Relaxed structures from a DFT study of interstitial Cu at the antiphase boundary on (110) in InAs (F-43m)

They can include metastable forms and reference structures, such as a clean host or a free molecule. Learned potentials proposed many of the starting structures, and made any amorphous part.

A guest at one site (As64CuIn64, charge +1), relaxed in r2SCAN:
129
Lattice="8.6396 -6.1091 0 8.6396 6.1091 0 0 0 34.6394" pbc="T T T"
In 10.791 -2.774 1.02
As 8.632 -1.253 0.976
As 12.959 -1.264 0.961
As 4.319 -1.238 0.994
In 6.487 3.335 1.02
As 8.646 4.856 0.976
In 6.469 -2.777 1.053
In 10.809 3.332 1.053
In 8.633 -5.82 3.099
In 4.319 0.288 3.138
In 8.645 0.289 3.099
In 12.959 0.267 3.084
As 6.47 -4.31 3.232
As 10.793 -4.3 3.193
As 6.485 1.809 3.193
As 10.808 1.799 3.232
In 10.693 -2.716 5.294
As 4.319 -1.217 5.304
As 8.58 -1.184 5.292
As 12.959 -1.238 5.321
In 6.585 3.393 5.294
As 8.698 4.925 5.292
In 6.457 -2.761 5.383
In 10.821 3.349 5.383
Cu 4.32 2.769 6.77
As 6.484 -4.383 7.533
As 10.816 -4.336 7.548
As 10.794 1.726 7.532
As 6.462 1.773 7.548
In 8.626 -5.991 7.588
In 4.319 0.058 7.615
In 8.653 0.118 7.587
In 12.959 0.14 7.599
As 6.478 -3.265 9.719
As 10.79 -3.225 9.746
In 4.319 -1.697 9.74
In 8.612 -1.663 9.709
In 12.958 -1.655 9.714
As 10.799 2.844 9.719
As 6.487 2.884 9.745
In 8.665 4.446 9.71
In 2.155 1.226 11.881
In 6.483 1.226 11.881
In 10.795 1.218 11.877
In 15.122 1.218 11.877
As 4.319 -0.286 11.955
As 8.635 -0.295 11.955
As 12.959 -0.288 11.958
As 8.642 5.814 11.955
As 6.479 -3.332 14.015
As 10.799 -3.33 14.021
As 6.479 2.779 14.022
As 10.799 2.777 14.015
In 4.319 -1.811 14.115
In 8.637 -1.812 14.118
In 12.958 -1.81 14.118
In 8.64 4.297 14.118
In 2.159 1.245 16.188
In 6.479 1.245 16.188
In 10.799 1.246 16.185
In 15.118 1.246 16.185
As 4.319 -0.278 16.251
As 8.639 -0.276 16.251
As 12.959 -0.276 16.252
As 8.639 5.833 16.251
As 6.479 -3.333 18.337
As 10.799 -3.333 18.338
As 6.479 2.777 18.338
As 10.798 2.776 18.337
In 4.319 -1.811 18.415
In 8.639 -1.81 18.414
In 12.959 -1.81 18.415
In 8.638 4.299 18.414
In 2.159 1.239 20.484
In 6.479 1.239 20.484
In 10.799 1.239 20.484
In 15.119 1.239 20.484
As 4.319 -0.282 20.57
As 8.639 -0.282 20.57
As 12.959 -0.281 20.57
As 8.639 5.827 20.57
As 6.479 -3.356 22.636
As 10.799 -3.356 22.635
As 6.479 2.753 22.635
As 10.799 2.753 22.636
In 4.319 -1.843 22.721
In 8.639 -1.843 22.721
In 12.959 -1.842 22.721
In 8.639 4.266 22.721
As 4.319 -0.195 24.848
As 8.639 -0.194 24.847
As 12.959 -0.193 24.847
As 8.639 5.915 24.847
In 2.16 1.379 24.892
In 6.479 1.379 24.892
In 10.799 1.38 24.893
In 15.119 1.38 24.893
In 6.48 -2.907 26.969
In 10.8 -2.906 26.965
As 4.319 -1.334 27.019
As 8.639 -1.333 27.018
As 12.959 -1.332 27.018
In 6.478 3.203 26.965
In 10.798 3.202 26.969
As 8.639 4.776 27.018
In 8.639 -5.792 29.14
In 4.319 0.315 29.142
In 8.639 0.317 29.14
In 12.959 0.319 29.14
As 6.48 -4.278 29.232
As 10.8 -4.28 29.226
As 6.478 1.829 29.226
As 10.799 1.832 29.232
As 4.319 -1.246 31.3
As 8.64 -1.244 31.295
As 12.959 -1.243 31.295
As 8.638 4.865 31.295
In 6.48 -2.765 31.382
In 10.8 -2.765 31.372
In 6.479 3.344 31.372
In 10.798 3.344 31.382
In 8.638 -5.827 33.448
In 8.641 0.282 33.448
In 12.959 0.291 33.443
As 6.48 -4.3 33.537
As 10.799 -4.307 33.519
In 4.319 0.28 33.453
As 6.48 1.802 33.519
As 10.799 1.809 33.537

A guest at one site (As64CuIn64, charge +1), relaxed in r2SCAN:
129
Lattice="8.6396 -6.1091 0 8.6396 6.1091 0 0 0 34.6394" pbc="T T T"
As 4.32 -1.248 1.012
As 8.64 -1.248 1.012
As 12.959 -1.248 1.012
As 8.639 4.861 1.012
In 6.48 -2.771 1.083
In 10.799 -2.771 1.083
In 6.479 3.339 1.083
In 10.799 3.339 1.084
In 8.639 -5.82 3.155
As 6.479 -4.299 3.244
As 10.799 -4.299 3.244
In 4.32 0.289 3.155
In 8.64 0.29 3.154
In 12.959 0.29 3.154
As 6.48 1.81 3.244
As 10.799 1.811 3.245
As 4.32 -1.224 5.312
As 8.64 -1.224 5.31
As 12.959 -1.224 5.31
As 8.639 4.885 5.311
In 6.48 -2.737 5.39
In 10.799 -2.738 5.39
In 6.479 3.372 5.39
In 10.799 3.372 5.392
As 6.479 -4.385 7.523
As 10.799 -4.386 7.524
As 6.48 1.724 7.523
As 10.799 1.726 7.526
In 8.639 -5.958 7.564
In 4.321 0.151 7.564
In 8.64 0.152 7.561
In 12.959 0.152 7.561
In 4.321 -1.671 9.642
In 8.64 -1.673 9.635
In 12.959 -1.673 9.635
In 8.639 4.438 9.642
As 6.48 -3.247 9.695
As 10.799 -3.247 9.695
As 6.479 2.862 9.695
As 10.799 2.865 9.698
In 2.16 1.207 11.809
In 6.479 1.212 11.81
In 10.799 1.215 11.817
In 15.12 1.212 11.81
As 4.319 -0.305 11.913
As 8.64 -0.3 11.901
As 12.959 -0.3 11.9
As 8.64 5.804 11.913
As 6.473 -3.335 13.971
As 10.799 -3.323 13.962
In 8.631 -1.814 14.042
In 12.968 -1.813 14.042
As 6.486 2.774 13.971
As 10.799 2.76 13.991
In 4.31 -1.813 14.064
In 8.649 4.296 14.064
In 2.16 1.248 16.092
In 6.476 1.24 16.113
In 10.799 1.236 16.149
In 15.123 1.24 16.113
As 4.315 -0.275 16.227
As 8.635 -0.284 16.2
As 12.964 -0.284 16.2
As 8.644 5.834 16.227
As 6.432 -3.368 18.303
As 10.799 -3.348 18.348
In 8.547 -1.824 18.325
In 13.051 -1.825 18.324
As 6.528 2.741 18.303
As 10.799 2.776 18.308
In 4.304 -1.792 18.387
In 8.655 4.317 18.388
Cu 10.799 -1.369 19.877
In 2.16 1.207 20.504
In 6.455 1.258 20.472
In 10.8 1.347 20.507
In 15.143 1.258 20.472
As 4.33 -0.31 20.577
As 8.651 -0.319 20.591
As 12.947 -0.32 20.591
As 8.629 5.8 20.577
As 10.8 -3.373 22.649
As 6.462 -3.394 22.656
As 6.497 2.715 22.656
As 10.799 2.753 22.697
In 8.622 -1.876 22.775
In 12.976 -1.875 22.775
In 4.327 -1.844 22.755
In 8.632 4.264 22.755
As 4.32 -0.203 24.874
As 8.636 -0.215 24.88
As 12.962 -0.215 24.88
In 2.159 1.372 24.936
In 6.482 1.367 24.941
In 15.118 1.367 24.942
As 8.639 5.905 24.874
In 10.799 1.353 24.952
In 6.477 -2.915 27.015
In 10.799 -2.916 27.016
As 4.318 -1.341 27.047
In 6.482 3.195 27.015
In 10.799 3.193 27.018
As 8.641 4.769 27.047
As 8.638 -1.345 27.056
As 12.96 -1.345 27.055
In 8.64 -5.802 29.188
In 4.32 0.306 29.188
In 8.639 0.308 29.191
In 12.959 0.307 29.191
As 6.479 -4.288 29.264
As 10.799 -4.289 29.265
As 6.479 1.821 29.264
As 10.799 1.821 29.267
As 4.32 -1.251 31.332
As 8.64 -1.251 31.333
As 12.959 -1.251 31.333
As 8.639 4.858 31.331
In 6.48 -2.772 31.424
In 10.799 -2.772 31.424
In 6.479 3.338 31.424
In 10.799 3.339 31.426
In 8.639 -5.827 33.496
In 4.32 0.282 33.496
In 8.64 0.282 33.496
In 12.959 0.282 33.496
As 6.479 -4.304 33.564
As 10.799 -4.305 33.564
As 6.48 1.805 33.564
As 10.799 1.805 33.565

A guest at one site (As64CuIn64, charge +1), relaxed in r2SCAN:
129
Lattice="8.6396 -6.1091 0 8.6396 6.1091 0 0 0 34.6394" pbc="T T T"
As 4.319 -1.238 1.013
As 8.639 -1.244 1.031
As 12.959 -1.238 1.013
As 8.639 4.878 1.012
In 6.476 -2.764 1.086
In 10.802 -2.764 1.086
In 6.483 3.352 1.099
In 10.795 3.352 1.099
In 8.639 -5.81 3.165
As 6.477 -4.292 3.242
As 10.801 -4.292 3.242
In 4.321 0.294 3.167
In 8.639 0.297 3.177
In 12.957 0.294 3.167
As 6.479 1.818 3.25
As 10.799 1.818 3.25
As 4.319 -1.222 5.315
As 8.639 -1.225 5.32
As 12.958 -1.222 5.316
As 8.639 4.888 5.313
In 6.478 -2.738 5.401
In 10.8 -2.738 5.401
In 6.479 3.374 5.406
In 10.799 3.374 5.406
As 6.479 -4.391 7.525
As 10.799 -4.391 7.525
As 6.479 1.719 7.528
As 10.798 1.719 7.528
In 8.639 -5.965 7.576
In 4.32 0.145 7.578
In 8.639 0.145 7.581
In 12.958 0.145 7.578
As 6.479 -3.256 9.698
As 10.799 -3.256 9.698
In 4.319 -1.682 9.651
In 8.639 -1.682 9.655
In 12.959 -1.682 9.651
As 6.479 2.854 9.702
As 10.799 2.854 9.702
In 8.639 4.428 9.651
In 2.159 1.199 11.821
In 6.478 1.199 11.825
In 10.799 1.2 11.825
In 15.119 1.199 11.821
As 4.319 -0.315 11.912
As 8.639 -0.314 11.917
As 12.959 -0.315 11.912
As 8.639 5.794 11.914
As 6.479 -3.353 13.975
As 10.799 -3.353 13.976
As 6.478 2.754 13.982
As 10.8 2.755 13.982
In 4.319 -1.83 14.062
In 8.639 -1.833 14.065
In 12.959 -1.83 14.062
In 8.639 4.273 14.061
In 2.156 1.221 16.125
In 6.48 1.224 16.136
In 10.798 1.224 16.136
In 15.122 1.221 16.125
As 4.319 -0.298 16.215
As 8.639 -0.299 16.218
As 12.959 -0.299 16.215
As 8.639 5.806 16.212
As 6.484 -3.356 18.29
As 10.795 -3.356 18.29
As 6.486 2.751 18.306
As 10.792 2.751 18.306
In 4.317 -1.845 18.354
In 8.639 -1.828 18.369
In 12.961 -1.845 18.354
In 8.639 4.289 18.373
In 2.174 1.216 20.419
In 6.461 1.219 20.443
In 10.817 1.219 20.443
In 15.104 1.216 20.419
As 4.316 -0.316 20.524
As 8.639 -0.288 20.546
As 12.962 -0.316 20.524
As 8.639 5.818 20.549
As 6.427 -3.359 22.574
As 10.851 -3.359 22.573
In 8.639 -1.913 22.621
As 6.47 2.71 22.618
As 10.809 2.71 22.618
In 8.639 4.198 22.647
In 4.273 -1.806 22.709
In 13.005 -1.806 22.708
In 2.046 1.413 24.841
In 15.233 1.413 24.841
As 8.639 5.817 24.8
As 8.639 -0.249 24.895
As 4.256 -0.145 24.865
As 13.022 -0.145 24.865
In 6.465 1.362 24.889
In 10.813 1.362 24.889
Cu 8.639 -2.772 25.344
In 6.509 -2.847 27.046
In 10.77 -2.847 27.046
As 4.301 -1.344 27.004
As 12.978 -1.344 27.004
In 6.506 3.174 26.979
In 10.773 3.174 26.979
As 8.639 4.777 27.022
As 8.639 -1.172 27.219
In 8.639 -5.797 29.16
As 6.463 -4.299 29.233
As 10.815 -4.299 29.233
In 4.334 0.281 29.168
In 12.944 0.281 29.168
As 6.437 1.878 29.276
As 10.841 1.878 29.276
In 8.639 0.47 29.382
As 4.33 -1.22 31.341
As 12.948 -1.22 31.341
As 8.639 4.88 31.317
In 6.463 -2.772 31.405
In 10.816 -2.772 31.405
As 8.639 -1.261 31.36
In 6.465 3.376 31.447
In 10.813 3.376 31.447
In 8.639 -5.817 33.495
In 4.329 0.307 33.514
In 8.639 0.283 33.528
In 12.949 0.307 33.514
As 6.479 -4.292 33.552
As 10.799 -4.292 33.552
As 6.489 1.825 33.57
As 10.789 1.825 33.57

A guest at one site (As64CuIn64, charge +1), relaxed in r2SCAN:
129
Lattice="8.6396 -6.1091 0 8.6396 6.1091 0 0 0 34.6394" pbc="T T T"
In 6.48 -2.775 1.043
In 10.798 -2.775 1.044
As 4.319 -1.254 0.982
As 8.639 -1.252 0.982
As 12.959 -1.254 0.982
In 6.48 3.333 1.047
In 10.798 3.333 1.047
As 8.639 4.856 0.981
In 8.639 -5.83 3.117
In 4.321 0.283 3.115
In 8.639 0.28 3.118
In 12.958 0.283 3.115
As 6.48 -4.31 3.21
As 10.798 -4.31 3.21
As 6.48 1.802 3.217
As 10.799 1.802 3.217
In 6.475 -2.756 5.35
In 10.803 -2.756 5.35
As 4.323 -1.234 5.278
As 8.639 -1.245 5.278
As 12.956 -1.235 5.278
As 8.639 4.866 5.276
In 6.475 3.361 5.355
In 10.803 3.361 5.355
In 8.639 -5.981 7.519
As 6.469 -4.414 7.486
As 10.809 -4.414 7.485
In 4.346 0.131 7.524
In 12.932 0.131 7.524
In 8.64 0.167 7.493
As 6.479 1.734 7.513
As 10.8 1.734 7.512
In 4.305 -1.65 9.647
In 8.64 -1.589 9.617
In 12.972 -1.65 9.647
In 8.639 4.441 9.634
As 6.497 -3.303 9.683
As 10.782 -3.303 9.684
As 6.476 2.853 9.699
As 10.802 2.852 9.699
Cu 8.639 -4.304 10.459
In 6.502 1.23 11.849
In 10.776 1.23 11.849
As 4.378 -0.346 11.941
As 8.639 -0.315 11.929
As 12.901 -0.346 11.94
In 2.264 1.186 11.938
In 15.015 1.187 11.937
As 8.639 5.815 11.914
As 6.473 -3.34 14.039
As 10.805 -3.339 14.039
As 6.488 2.778 14.001
As 10.79 2.779 14.001
In 4.313 -1.82 14.134
In 8.639 -1.819 14.096
In 12.965 -1.819 14.133
In 8.639 4.309 14.15
As 8.639 -0.291 16.239
In 2.168 1.244 16.212
In 6.489 1.246 16.18
In 10.79 1.246 16.179
In 15.111 1.243 16.212
As 4.326 -0.278 16.257
As 12.952 -0.278 16.257
As 8.639 5.842 16.272
As 6.479 2.769 18.335
As 10.799 2.769 18.335
As 6.479 -3.332 18.352
As 10.799 -3.333 18.352
In 4.318 -1.813 18.425
In 8.639 -1.81 18.419
In 12.96 -1.813 18.425
In 8.639 4.288 18.429
In 2.159 1.235 20.5
In 6.478 1.235 20.49
In 10.8 1.235 20.49
In 15.12 1.235 20.5
As 4.318 -0.286 20.577
As 8.639 -0.285 20.573
As 12.96 -0.286 20.577
As 8.639 5.821 20.578
As 6.48 -3.359 22.646
As 10.798 -3.359 22.646
As 6.479 2.747 22.64
As 10.799 2.747 22.64
In 4.319 -1.847 22.733
In 8.639 -1.845 22.73
In 12.959 -1.847 22.733
In 8.639 4.26 22.733
As 4.319 -0.197 24.854
As 8.639 -0.196 24.853
As 12.959 -0.197 24.854
In 2.159 1.376 24.906
In 6.479 1.377 24.903
In 10.8 1.377 24.903
In 15.119 1.376 24.906
As 8.639 5.911 24.854
In 6.479 -2.909 26.98
In 10.799 -2.909 26.98
As 4.319 -1.336 27.025
As 8.639 -1.335 27.024
As 12.959 -1.336 27.025
In 6.479 3.2 26.979
In 10.799 3.2 26.979
As 8.639 4.772 27.025
In 8.639 -5.796 29.152
As 6.48 -4.283 29.236
As 10.799 -4.283 29.236
In 4.319 0.313 29.152
In 8.639 0.313 29.151
In 12.959 0.313 29.152
As 6.479 1.826 29.236
As 10.799 1.826 29.236
As 4.319 -1.248 31.302
As 8.639 -1.247 31.302
As 12.959 -1.248 31.302
As 8.639 4.861 31.302
In 6.479 -2.768 31.387
In 10.799 -2.768 31.387
In 6.479 3.34 31.388
In 10.799 3.34 31.388
In 8.639 -5.828 33.457
As 6.479 -4.306 33.533
As 10.799 -4.306 33.533
In 4.319 0.28 33.458
In 8.639 0.282 33.457
In 12.959 0.28 33.458
As 6.479 1.803 33.535
As 10.8 1.803 33.535

A guest at one site (As64CuIn64, charge +1), relaxed in r2SCAN:
129
Lattice="8.6396 -6.1091 0 8.6396 6.1091 0 0 0 34.6394" pbc="T T T"
As 4.32 -1.239 1.005
As 8.639 -1.238 1.004
As 12.959 -1.239 1.005
As 8.639 4.87 1.007
In 6.48 -2.762 1.076
In 10.799 -2.762 1.076
In 6.479 3.347 1.076
In 10.799 3.347 1.076
In 4.32 0.296 3.148
In 8.639 0.296 3.148
In 12.959 0.296 3.148
In 8.639 -5.814 3.152
As 6.48 -4.292 3.237
As 10.799 -4.292 3.237
As 6.479 1.818 3.239
As 10.799 1.818 3.239
As 4.32 -1.219 5.305
As 8.64 -1.218 5.306
As 12.959 -1.219 5.305
As 8.64 4.89 5.311
In 6.48 -2.733 5.384
In 10.799 -2.733 5.384
In 6.479 3.376 5.386
In 10.8 3.376 5.386
As 6.479 -4.383 7.518
As 10.8 -4.383 7.518
As 6.48 1.729 7.523
As 10.799 1.729 7.523
In 8.639 -5.955 7.565
In 4.321 0.154 7.559
In 8.639 0.155 7.559
In 12.958 0.154 7.559
In 4.321 -1.67 9.635
In 8.64 -1.67 9.634
In 12.958 -1.67 9.635
In 8.64 4.439 9.647
As 6.48 -3.247 9.69
As 10.799 -3.246 9.69
As 6.479 2.865 9.697
As 10.8 2.865 9.697
In 2.167 1.21 11.803
In 6.485 1.214 11.815
In 10.794 1.214 11.814
In 15.113 1.21 11.802
As 4.325 -0.303 11.907
As 8.64 -0.308 11.908
As 12.954 -0.303 11.907
As 8.64 5.814 11.919
As 6.479 -3.341 13.962
As 10.8 -3.341 13.963
In 4.32 -1.819 14.049
In 12.959 -1.819 14.049
As 6.478 2.767 13.988
As 10.801 2.767 13.988
In 8.64 -1.821 14.055
In 8.639 4.284 14.051
In 2.209 1.236 16.101
In 6.483 1.237 16.139
In 10.796 1.238 16.139
In 15.07 1.236 16.101
As 4.342 -0.313 16.223
As 8.64 -0.288 16.207
As 12.937 -0.313 16.223
As 8.64 5.85 16.265
As 6.507 -3.373 18.31
As 10.772 -3.373 18.311
As 6.461 2.742 18.32
As 10.818 2.741 18.32
Cu 8.637 -4.912 18.442
In 4.307 -1.806 18.402
In 8.639 -1.76 18.389
In 12.971 -1.806 18.401
In 8.639 4.228 18.396
In 2.204 1.228 20.518
In 6.488 1.238 20.489
In 10.79 1.238 20.489
In 15.074 1.228 20.518
As 8.639 5.811 20.546
As 4.344 -0.31 20.575
As 8.639 -0.294 20.58
As 12.934 -0.31 20.575
As 6.476 2.747 22.641
As 10.801 2.747 22.641
As 6.481 -3.365 22.653
As 10.797 -3.365 22.653
In 8.639 -1.846 22.742
In 4.321 -1.848 22.752
In 12.957 -1.848 22.752
In 8.638 4.247 22.783
As 4.323 -0.194 24.863
As 8.639 -0.196 24.86
As 12.954 -0.194 24.863
In 2.167 1.383 24.929
In 6.483 1.385 24.923
In 10.795 1.385 24.923
In 15.11 1.383 24.929
As 8.639 5.927 24.868
In 6.479 -2.901 27.005
In 10.799 -2.901 27.005
As 4.32 -1.327 27.039
As 8.639 -1.328 27.037
As 12.958 -1.327 27.039
In 6.478 3.207 27.002
In 10.8 3.208 27.002
As 8.639 4.781 27.038
In 8.639 -5.789 29.179
In 4.319 0.321 29.178
In 8.639 0.321 29.176
In 12.959 0.321 29.178
As 6.479 -4.274 29.255
As 10.798 -4.274 29.255
As 6.479 1.835 29.254
As 10.799 1.835 29.254
As 4.319 -1.238 31.322
As 8.639 -1.237 31.322
As 12.958 -1.238 31.322
As 8.639 4.871 31.323
In 6.479 -2.759 31.414
In 10.798 -2.759 31.415
In 6.479 3.35 31.414
In 10.799 3.35 31.414
In 8.639 -5.817 33.488
In 4.319 0.292 33.487
In 8.639 0.293 33.487
In 12.959 0.292 33.487
As 6.479 -4.294 33.556
As 10.799 -4.294 33.556
As 6.479 1.816 33.556
As 10.799 1.816 33.556

A guest at one site (As64CuIn64, charge +1), relaxed in r2SCAN:
129
Lattice="8.6396 -6.1091 0 8.6396 6.1091 0 0 0 34.6394" pbc="T T T"
As 4.271 -1.222 1.038
As 8.639 -1.241 0.995
As 13.007 -1.222 1.038
As 8.639 4.852 1.031
In 6.495 3.309 1.1
In 10.783 3.309 1.1
In 6.386 -2.761 1.168
In 10.892 -2.761 1.168
In 8.639 -5.823 3.178
In 4.322 0.282 3.214
In 8.639 0.267 3.243
In 12.957 0.282 3.214
As 6.476 -4.305 3.293
As 10.802 -4.305 3.293
As 6.484 1.797 3.265
As 10.794 1.797 3.265
As 8.639 4.886 5.332
As 8.639 -1.257 5.365
As 4.313 -1.238 5.351
As 12.965 -1.238 5.351
In 6.489 3.358 5.434
In 10.789 3.358 5.434
In 6.468 -2.754 5.46
In 10.811 -2.754 5.46
In 8.639 -5.981 7.615
As 6.478 -4.406 7.568
As 10.8 -4.406 7.568
In 4.322 0.131 7.622
In 8.639 0.137 7.624
In 12.956 0.131 7.622
As 6.48 1.71 7.554
As 10.798 1.71 7.554
As 6.479 -3.265 9.737
As 10.799 -3.265 9.737
In 4.32 -1.691 9.698
In 8.639 -1.692 9.697
In 12.957 -1.691 9.698
As 6.478 2.845 9.729
As 10.8 2.845 9.729
In 8.639 4.416 9.693
As 4.319 -0.316 11.948
As 8.639 -0.314 11.945
As 12.959 -0.316 11.948
In 2.159 1.197 11.872
In 6.478 1.199 11.867
In 10.8 1.199 11.867
In 15.119 1.197 11.872
As 8.639 5.792 11.944
As 6.48 -3.35 14.014
As 10.799 -3.35 14.014
As 6.479 2.759 14.011
As 10.799 2.759 14.011
In 4.319 -1.829 14.106
In 8.639 -1.829 14.104
In 12.959 -1.829 14.106
In 8.639 4.279 14.103
As 4.319 -0.292 16.245
As 8.639 -0.292 16.244
As 12.959 -0.292 16.245
In 2.159 1.23 16.176
In 6.479 1.231 16.175
In 10.799 1.231 16.175
In 15.119 1.23 16.176
As 8.639 5.816 16.244
As 6.479 -3.345 18.332
As 10.799 -3.345 18.332
As 6.479 2.764 18.331
As 10.799 2.764 18.331
In 4.319 -1.822 18.403
In 8.639 -1.822 18.402
In 12.959 -1.822 18.403
In 8.639 4.287 18.402
In 2.16 1.231 20.474
In 6.479 1.231 20.473
In 10.799 1.231 20.473
In 15.119 1.231 20.474
As 4.319 -0.29 20.564
As 8.639 -0.289 20.563
As 12.959 -0.29 20.564
As 8.639 5.82 20.563
As 6.479 -3.361 22.63
As 10.799 -3.361 22.63
As 6.479 2.749 22.629
As 10.799 2.749 22.629
In 4.32 -1.847 22.71
In 8.639 -1.848 22.708
In 12.959 -1.847 22.71
In 8.639 4.262 22.708
As 4.32 -0.196 24.845
As 8.639 -0.196 24.842
As 12.958 -0.196 24.845
As 8.639 5.913 24.843
In 2.16 1.376 24.882
In 6.48 1.377 24.881
In 10.798 1.377 24.881
In 15.119 1.376 24.882
In 6.479 -2.905 26.956
In 10.8 -2.905 26.956
As 4.318 -1.332 27.018
As 8.639 -1.331 27.015
As 12.961 -1.332 27.018
In 6.481 3.203 26.956
In 10.798 3.203 26.956
As 8.639 4.781 27.018
In 8.639 -5.774 29.124
In 4.318 0.324 29.129
In 8.639 0.322 29.126
In 12.96 0.324 29.129
As 6.477 -4.266 29.231
As 10.802 -4.266 29.231
As 6.478 1.835 29.227
As 10.8 1.835 29.227
As 4.305 -1.226 31.302
As 8.639 -1.226 31.302
As 12.973 -1.226 31.302
As 8.639 4.848 31.265
In 6.472 -2.745 31.371
In 10.806 -2.745 31.371
In 6.472 3.33 31.382
In 10.807 3.33 31.382
In 8.639 -5.944 33.455
In 4.35 0.246 33.488
In 12.928 0.246 33.488
In 8.639 0.303 33.458
As 6.482 -4.276 33.55
As 10.797 -4.276 33.55
As 6.47 1.822 33.554
As 10.809 1.822 33.554
Cu 8.639 -3.301 34.269

A guest at one site (As64CuIn64, charge +1), relaxed in r2SCAN:
129
Lattice="8.6396 -6.1091 0 8.6396 6.1091 0 0 0 34.6394" pbc="T T T"
As 4.338 -1.24 1.024
As 8.66 -1.236 0.994
As 12.985 -1.237 1.019
As 8.65 4.873 1.021
In 6.497 -2.76 1.101
In 10.824 -2.75 1.131
In 6.501 3.338 1.101
In 10.811 3.353 1.102
In 8.655 -5.813 3.178
In 4.336 0.297 3.178
In 8.658 0.298 3.161
In 12.982 0.299 3.174
As 10.818 1.819 3.25
As 6.5 -4.285 3.255
As 10.816 -4.291 3.27
As 6.497 1.817 3.256
As 4.335 -1.218 5.325
As 8.657 -1.216 5.313
As 12.978 -1.215 5.323
As 8.657 4.892 5.325
In 6.497 -2.729 5.416
In 10.818 -2.728 5.424
In 6.497 3.378 5.415
In 10.816 3.375 5.413
As 6.496 -4.381 7.536
As 10.815 -4.381 7.541
As 6.495 1.726 7.535
As 10.816 1.725 7.535
In 8.656 -5.957 7.59
In 4.335 0.152 7.59
In 8.655 0.152 7.582
In 12.977 0.153 7.59
As 6.495 -3.245 9.709
As 10.815 -3.244 9.712
In 4.334 -1.672 9.665
In 8.655 -1.671 9.662
In 12.975 -1.671 9.666
As 6.495 2.863 9.708
As 10.814 2.863 9.707
In 8.655 4.437 9.666
In 2.174 1.214 11.841
In 6.493 1.214 11.839
In 10.814 1.214 11.838
In 15.134 1.215 11.839
As 4.333 -0.3 11.923
As 8.653 -0.299 11.92
As 12.974 -0.3 11.923
As 8.654 5.809 11.923
As 6.493 -3.336 13.99
As 10.812 -3.335 13.991
As 6.492 2.773 13.99
As 10.812 2.773 13.99
In 4.332 -1.815 14.076
In 8.652 -1.814 14.075
In 12.972 -1.814 14.077
In 8.653 4.294 14.077
In 2.171 1.244 16.15
In 6.491 1.243 16.148
In 10.811 1.243 16.149
In 15.132 1.243 16.148
As 4.331 -0.279 16.223
As 8.651 -0.28 16.224
As 12.971 -0.279 16.224
As 8.652 5.829 16.224
As 6.49 -3.334 18.312
As 10.81 -3.333 18.313
As 6.491 2.775 18.312
As 10.81 2.774 18.313
In 4.33 -1.812 18.375
In 8.649 -1.81 18.378
In 12.971 -1.81 18.377
In 8.65 4.299 18.377
In 2.171 1.24 20.448
In 6.489 1.241 20.449
As 4.329 -0.281 20.543
As 8.65 -0.278 20.549
As 12.97 -0.282 20.547
In 10.811 1.241 20.451
In 15.127 1.243 20.451
As 8.648 5.832 20.546
As 6.483 -3.347 22.612
As 10.812 -3.349 22.609
As 6.489 2.749 22.616
As 10.806 2.757 22.614
In 4.323 -1.832 22.688
In 8.649 -1.842 22.687
In 12.975 -1.836 22.692
In 8.644 4.267 22.681
As 4.331 -0.18 24.831
As 8.671 -0.2 24.836
As 12.965 -0.185 24.83
In 2.144 1.351 24.829
As 8.625 5.91 24.832
In 6.506 1.381 24.872
In 10.816 1.398 24.871
In 15.12 1.394 24.86
In 10.806 -2.925 26.896
In 6.475 3.22 26.935
In 6.428 -2.922 26.964
As 4.294 -1.311 27.006
As 12.948 -1.322 27.004
In 10.781 3.214 26.953
As 8.63 4.796 27.015
As 8.562 -1.297 27.065
In 4.382 0.313 29.131
In 12.934 0.3 29.147
In 8.612 0.452 29.149
In 8.598 -5.806 29.16
As 6.45 -4.277 29.238
Cu 9.585 -2.201 29.229
As 6.451 1.92 29.245
As 10.815 1.875 29.237
As 10.788 -4.299 29.285
As 8.641 -1.261 31.284
As 4.322 -1.205 31.308
As 12.977 -1.21 31.338
As 8.648 4.884 31.326
In 6.45 -2.778 31.401
In 6.49 3.372 31.444
In 10.81 3.371 31.404
In 10.897 -2.803 31.549
In 8.631 -5.828 33.503
In 4.352 0.274 33.508
In 8.693 0.33 33.508
In 12.984 0.301 33.516
As 6.494 -4.275 33.565
As 10.813 -4.334 33.639
As 6.502 1.81 33.558
As 10.839 1.846 33.551
